Relaxed structures: P-3m1 MgAl2C2(0001) on Pnma Ca2Ge(100)

9 cells of MgAl2C2(0001) on 2 of Ca2Ge(100), with [2-1-10] along [010]; the film is strained by +2.9% and −4.5% in the plane and +0.5% along its normal. The learned potential PET-MAD placed the film on the substrate, for up to three pairs of terminations. DFT then relaxed up to 6 Å on each side of the interface, with the rest of the substrate held and the rest of the film rigid, and the same atoms of each slab alone.

The interface (72 Al, 72 C, 48 Ca, 24 Ge and 36 Mg atoms), relaxed in r2SCAN+rVV10:
252
Lattice="-9.6456 0 0 -4.8228 -8.9986 0 0 0 60.48" pbc="T T F"
Ca -8.441 -1.685 7.694
Ca -3.619 -1.685 7.694
Ca -8.445 -5.35 8.168
Ca -3.622 -5.35 8.168
Ge -10.854 -3.438 8.79
Ge -6.031 -3.438 8.79
Ge -13.263 -8.035 9.262
Ge -8.44 -8.035 9.262
Ca -6.028 -0.519 9.888
Ca -1.205 -0.519 9.888
Ca -10.848 -6.098 10.774
Ca -6.025 -6.098 10.774
Ca -8.438 -2.876 11.141
Ca -3.615 -2.876 11.141
Ca -13.263 -8.309 12.229
Ca -8.441 -8.309 12.229
Ge -8.44 -5.427 12.935
Ge -3.617 -5.427 12.935
Ge -6.029 -0.927 12.882
Ge -1.206 -0.927 12.882
Ca -10.851 -3.813 13.637
Ca -6.028 -3.813 13.637
Ca -10.851 -7.394 14.672
Ca -6.029 -7.394 14.672
Ca -8.44 -1.605 14.953
Ca -3.617 -1.605 14.953
Ca -8.44 -5.186 15.987
Ca -3.617 -5.186 15.987
Ge -13.263 -8.071 16.743
Ge -8.44 -8.071 16.743
Ge -10.851 -3.572 16.689
Ge -6.029 -3.572 16.689
Ca -6.029 -0.687 17.445
Ca -1.206 -0.687 17.445
Ca -10.851 -6.104 18.479
Ca -6.029 -6.104 18.479
Ca -8.44 -2.895 18.761
Ca -3.617 -2.895 18.761
Ca -13.263 -8.312 19.795
Ca -8.44 -8.312 19.795
Ge -6.029 -0.927 20.497
Ge -1.206 -0.927 20.497
Ge -8.44 -5.427 20.551
Ge -3.617 -5.427 20.551
Ca -10.851 -3.813 21.253
Ca -6.028 -3.813 21.253
Ca -10.851 -7.394 22.287
Ca -6.029 -7.394 22.287
Ca -8.44 -1.605 22.568
Ca -3.617 -1.605 22.568
Ca -8.44 -5.186 23.603
Ca -3.617 -5.186 23.603
Ge -10.851 -3.572 24.305
Ge -6.029 -3.572 24.305
Ge -13.263 -8.064 24.375
Ge -8.437 -8.064 24.377
Ca -6.028 -0.682 25.054
Ca -1.207 -0.709 25.147
Ca -10.849 -6.104 26.009
Ca -6.029 -6.086 26.007
Ca -8.357 -2.91 26.4
Ca -3.701 -2.914 26.412
Ca -13.206 -8.459 27.449
Ca -8.492 -8.461 27.452
Ge -1.202 -0.853 28.145
Ge -8.466 -5.436 28.164
Ge -3.584 -5.435 28.177
Ge -6.029 -0.924 28.218
Ca -10.842 -3.625 28.721
Ca -6.042 -3.596 29.079
Ca -6.023 -6.955 29.227
Ca -10.849 -6.853 29.47
Al -9.049 -4.807 31.02
Al -2.959 -4.804 31.036
Al -1.18 -1.616 31.025
C -10.825 -3.779 31.276
Al -7.539 -1.686 31.287
Al -4.46 -1.699 31.303
Al -7.709 -7.896 31.559
Al -4.296 -7.892 31.551
C -6.003 -6.848 31.732
Al -5.999 -4.848 31.672
C -7.566 -3.701 31.729
C -12.395 -6.744 31.84
C -9.251 -6.742 31.841
C -4.431 -3.705 31.77
C -9.2 -0.825 31.93
C -2.802 -0.828 31.938
Al -10.821 -7.898 31.992
C -6 -0.825 32.184
Mg -10.822 -5.596 33.198
Mg -9.208 -2.838 33.195
Mg -2.789 -2.839 33.21
Mg -6.001 -2.794 33.384
Mg -7.728 -5.971 33.478
Mg -4.271 -5.965 33.476
Mg -1.176 -0.102 33.45
Mg -7.668 -0.185 33.613
Mg -4.335 -0.187 33.618
C -7.617 -8.137 35.02
C -4.384 -8.138 35.02
C -9.226 -5.123 34.976
C -6.001 -5.133 34.971
C -2.775 -5.122 34.978
C -7.615 -2.113 35.026
C -4.387 -2.112 35.03
C -1.178 -2.122 34.96
C -10.823 -8.182 35.058
Al -12.39 -7.082 35.439
Al -9.257 -7.082 35.44
Al -6 -7.087 35.443
Al -10.822 -4.058 35.436
Al -7.615 -4.061 35.426
Al -4.387 -4.06 35.427
Al -9.235 -1.1 35.503
Al -6.001 -1.097 35.531
Al -2.765 -1.099 35.504
Al -10.823 -8.139 37.204
Al -7.608 -8.139 37.204
Al -4.393 -8.139 37.204
Al -9.216 -5.14 37.204
Al -6 -5.14 37.204
Al -2.785 -5.14 37.204
Al -7.608 -2.14 37.204
Al -4.393 -2.14 37.204
Al -1.177 -2.14 37.204
C -12.431 -7.092 37.674
C -9.216 -7.092 37.674
C -6.001 -7.092 37.674
C -10.824 -4.093 37.674
C -7.609 -4.093 37.674
C -4.393 -4.093 37.674
C -9.216 -1.093 37.674
C -6.001 -1.093 37.674
C -2.786 -1.093 37.674
Mg -10.824 -6.131 39.234
Mg -7.609 -6.131 39.234
Mg -4.394 -6.131 39.234
Mg -9.217 -3.131 39.234
Mg -6.002 -3.131 39.234
Mg -2.786 -3.131 39.234
Mg -7.609 -0.132 39.234
Mg -4.394 -0.132 39.234
Mg -1.179 -0.132 39.234
C -10.823 -8.166 40.795
C -7.608 -8.166 40.795
C -4.393 -8.166 40.795
C -9.216 -5.167 40.795
C -6.001 -5.167 40.795
C -2.785 -5.167 40.795
C -7.608 -2.167 40.795
C -4.393 -2.167 40.795
C -1.178 -2.167 40.795
Al -12.431 -7.119 41.264
Al -9.216 -7.119 41.264
Al -6.001 -7.119 41.264
Al -10.824 -4.12 41.264
Al -7.608 -4.12 41.264
Al -4.393 -4.12 41.264
Al -9.216 -1.12 41.264
Al -6.001 -1.12 41.264
Al -2.786 -1.12 41.264
Al -10.823 -8.139 42.995
Al -7.608 -8.139 42.995
Al -4.393 -8.139 42.995
Al -9.216 -5.14 42.995
Al -6 -5.14 42.995
Al -2.785 -5.14 42.995
Al -7.608 -2.14 42.995
Al -4.393 -2.14 42.995
Al -1.177 -2.14 42.995
C -12.431 -7.092 43.465
C -9.216 -7.092 43.465
C -6.001 -7.092 43.465
C -10.824 -4.093 43.465
C -7.609 -4.093 43.465
C -4.393 -4.093 43.465
C -9.216 -1.093 43.465
C -6.001 -1.093 43.465
C -2.786 -1.093 43.465
Mg -10.824 -6.131 45.025
Mg -7.609 -6.131 45.025
Mg -4.394 -6.131 45.025
Mg -9.217 -3.131 45.025
Mg -6.002 -3.131 45.025
Mg -2.786 -3.131 45.025
Mg -7.609 -0.132 45.025
Mg -4.394 -0.132 45.025
Mg -1.179 -0.132 45.025
C -10.823 -8.166 46.586
C -7.608 -8.166 46.586
C -4.393 -8.166 46.586
C -9.216 -5.167 46.586
C -6.001 -5.167 46.586
C -2.785 -5.167 46.586
C -7.608 -2.167 46.586
C -4.393 -2.167 46.586
C -1.178 -2.167 46.586
Al -12.431 -7.119 47.055
Al -9.216 -7.119 47.055
Al -6.001 -7.119 47.055
Al -10.824 -4.12 47.055
Al -7.608 -4.12 47.055
Al -4.393 -4.12 47.055
Al -9.216 -1.12 47.055
Al -6.001 -1.12 47.055
Al -2.786 -1.12 47.055
Al -10.823 -8.179 48.793
Al -7.608 -8.179 48.793
Al -4.393 -8.179 48.793
Al -9.216 -5.18 48.793
Al -6 -5.18 48.793
Al -2.785 -5.18 48.793
Al -7.608 -2.18 48.793
Al -4.393 -2.18 48.793
Al -1.178 -2.18 48.793
C -12.432 -7.13 49.251
C -9.217 -7.13 49.251
C -6.002 -7.13 49.251
C -10.825 -4.131 49.251
C -7.609 -4.131 49.251
C -4.394 -4.131 49.251
C -9.217 -1.131 49.251
C -6.002 -1.131 49.251
C -2.787 -1.131 49.251
Mg -10.822 -6.292 50.824
Mg -7.607 -6.292 50.824
Mg -4.392 -6.292 50.824
Mg -9.215 -3.292 50.824
Mg -6 -3.292 50.824
Mg -2.784 -3.292 50.824
Mg -7.607 -0.293 50.824
Mg -4.392 -0.293 50.824
Mg -1.177 -0.293 50.824
C -14.034 -8.431 52.419
C -10.819 -8.431 52.419
C -7.604 -8.431 52.419
C -12.427 -5.431 52.419
C -9.211 -5.431 52.419
C -5.996 -5.431 52.419
C -10.819 -2.431 52.419
C -7.604 -2.431 52.419
C -4.388 -2.431 52.419
Al -12.427 -7.395 52.855
Al -9.212 -7.395 52.855
Al -5.997 -7.395 52.855
Al -10.819 -4.396 52.855
Al -7.604 -4.396 52.855
Al -4.389 -4.396 52.855
Al -9.212 -1.396 52.855
Al -5.997 -1.396 52.855
Al -2.781 -1.396 52.855

The strained slab of P-3m1 MgAl2C2(0001) alone (72 Al, 72 C and 36 Mg atoms), relaxed in r2SCAN+rVV10:
180
Lattice="-9.6456 0 0 -4.8228 -8.9986 0 0 0 34.56" pbc="T T F"
Al -10.82 -7.808 6.565
Al -7.605 -7.808 6.565
Al -4.39 -7.808 6.565
Al -9.213 -4.808 6.565
Al -5.998 -4.808 6.565
Al -2.782 -4.808 6.565
Al -7.605 -1.808 6.565
Al -4.39 -1.808 6.565
Al -1.175 -1.808 6.565
C -12.428 -6.771 6.993
C -9.213 -6.771 6.993
C -5.997 -6.771 6.993
C -10.82 -3.771 6.993
C -7.605 -3.771 6.993
C -4.39 -3.771 6.993
C -9.213 -0.771 6.993
C -5.997 -0.771 6.993
C -2.782 -0.771 6.993
Mg -12.428 -8.922 8.579
Mg -9.212 -8.922 8.579
Mg -5.997 -8.922 8.579
Mg -10.82 -5.923 8.579
Mg -7.605 -5.923 8.579
Mg -4.39 -5.923 8.579
Mg -9.212 -2.923 8.579
Mg -5.997 -2.923 8.579
Mg -2.782 -2.923 8.579
C -10.82 -8.087 10.153
C -7.604 -8.087 10.153
C -4.389 -8.087 10.153
C -9.212 -5.088 10.153
C -5.997 -5.088 10.153
C -2.782 -5.088 10.153
C -7.604 -2.088 10.153
C -4.389 -2.088 10.153
C -1.174 -2.088 10.153
Al -12.427 -7.036 10.616
Al -9.212 -7.036 10.616
Al -5.997 -7.036 10.616
Al -10.819 -4.037 10.616
Al -7.604 -4.037 10.616
Al -4.389 -4.037 10.616
Al -9.212 -1.037 10.616
Al -5.997 -1.037 10.616
Al -2.781 -1.037 10.616
Al -10.819 -8.095 12.353
Al -7.604 -8.095 12.353
Al -4.388 -8.095 12.353
Al -9.211 -5.096 12.353
Al -5.996 -5.096 12.353
Al -2.781 -5.096 12.353
Al -7.604 -2.096 12.353
Al -4.388 -2.096 12.353
Al -1.173 -2.096 12.353
C -12.427 -7.048 12.823
C -9.212 -7.048 12.823
C -5.997 -7.048 12.823
C -10.819 -4.048 12.823
C -7.604 -4.048 12.823
C -4.389 -4.048 12.823
C -9.212 -1.049 12.823
C -5.997 -1.049 12.823
C -2.781 -1.049 12.823
Mg -10.82 -6.087 14.383
Mg -7.605 -6.087 14.383
Mg -4.389 -6.087 14.383
Mg -9.212 -3.087 14.383
Mg -5.997 -3.087 14.383
Mg -2.782 -3.087 14.383
Mg -7.605 -0.087 14.383
Mg -4.389 -0.087 14.383
Mg -1.174 -0.087 14.383
C -10.819 -8.122 15.945
C -7.604 -8.122 15.945
C -4.389 -8.122 15.945
C -9.211 -5.122 15.945
C -5.996 -5.122 15.945
C -2.781 -5.122 15.945
C -7.604 -2.123 15.945
C -4.389 -2.123 15.945
C -1.174 -2.123 15.945
Al -12.427 -7.075 16.414
Al -9.212 -7.075 16.414
Al -5.997 -7.075 16.414
Al -10.819 -4.075 16.414
Al -7.604 -4.075 16.414
Al -4.389 -4.075 16.414
Al -9.212 -1.076 16.414
Al -5.997 -1.076 16.414
Al -2.781 -1.076 16.414
Al -10.819 -8.095 18.144
Al -7.604 -8.095 18.144
Al -4.388 -8.095 18.144
Al -9.211 -5.096 18.144
Al -5.996 -5.096 18.144
Al -2.781 -5.096 18.144
Al -7.604 -2.096 18.144
Al -4.388 -2.096 18.144
Al -1.173 -2.096 18.144
C -12.427 -7.048 18.614
C -9.212 -7.048 18.614
C -5.997 -7.048 18.614
C -10.819 -4.048 18.614
C -7.604 -4.048 18.614
C -4.389 -4.048 18.614
C -9.212 -1.049 18.614
C -5.997 -1.049 18.614
C -2.781 -1.049 18.614
Mg -10.82 -6.087 20.174
Mg -7.605 -6.087 20.174
Mg -4.389 -6.087 20.174
Mg -9.212 -3.087 20.174
Mg -5.997 -3.087 20.174
Mg -2.782 -3.087 20.174
Mg -7.605 -0.087 20.174
Mg -4.389 -0.087 20.174
Mg -1.174 -0.087 20.174
C -10.819 -8.122 21.735
C -7.604 -8.122 21.735
C -4.389 -8.122 21.735
C -9.211 -5.122 21.735
C -5.996 -5.122 21.735
C -2.781 -5.122 21.735
C -7.604 -2.123 21.735
C -4.389 -2.123 21.735
C -1.174 -2.123 21.735
Al -12.427 -7.075 22.204
Al -9.212 -7.075 22.204
Al -5.997 -7.075 22.204
Al -10.819 -4.075 22.204
Al -7.604 -4.075 22.204
Al -4.389 -4.075 22.204
Al -9.212 -1.076 22.204
Al -5.997 -1.076 22.204
Al -2.781 -1.076 22.204
Al -10.819 -8.135 23.942
Al -7.604 -8.135 23.942
Al -4.388 -8.135 23.942
Al -9.211 -5.136 23.942
Al -5.996 -5.136 23.942
Al -2.781 -5.136 23.942
Al -7.604 -2.136 23.942
Al -4.388 -2.136 23.942
Al -1.173 -2.136 23.942
C -12.428 -7.086 24.4
C -9.213 -7.086 24.4
C -5.997 -7.086 24.4
C -10.82 -4.086 24.4
C -7.605 -4.086 24.4
C -4.39 -4.086 24.4
C -9.213 -1.087 24.4
C -5.997 -1.087 24.4
C -2.782 -1.087 24.4
Mg -10.818 -6.247 25.973
Mg -7.603 -6.247 25.973
Mg -4.388 -6.247 25.973
Mg -9.21 -3.248 25.973
Mg -5.995 -3.248 25.973
Mg -2.78 -3.248 25.973
Mg -7.603 -0.248 25.973
Mg -4.388 -0.248 25.973
Mg -1.172 -0.248 25.973
C -14.03 -8.386 27.568
C -10.815 -8.386 27.568
C -7.599 -8.386 27.568
C -12.422 -5.387 27.568
C -9.207 -5.387 27.568
C -5.992 -5.387 27.568
C -10.815 -2.387 27.568
C -7.599 -2.387 27.568
C -4.384 -2.387 27.568
Al -12.423 -7.351 28.005
Al -9.207 -7.351 28.005
Al -5.992 -7.351 28.005
Al -10.815 -4.351 28.005
Al -7.6 -4.351 28.005
Al -4.385 -4.351 28.005
Al -9.207 -1.352 28.005
Al -5.992 -1.352 28.005
Al -2.777 -1.352 28.005
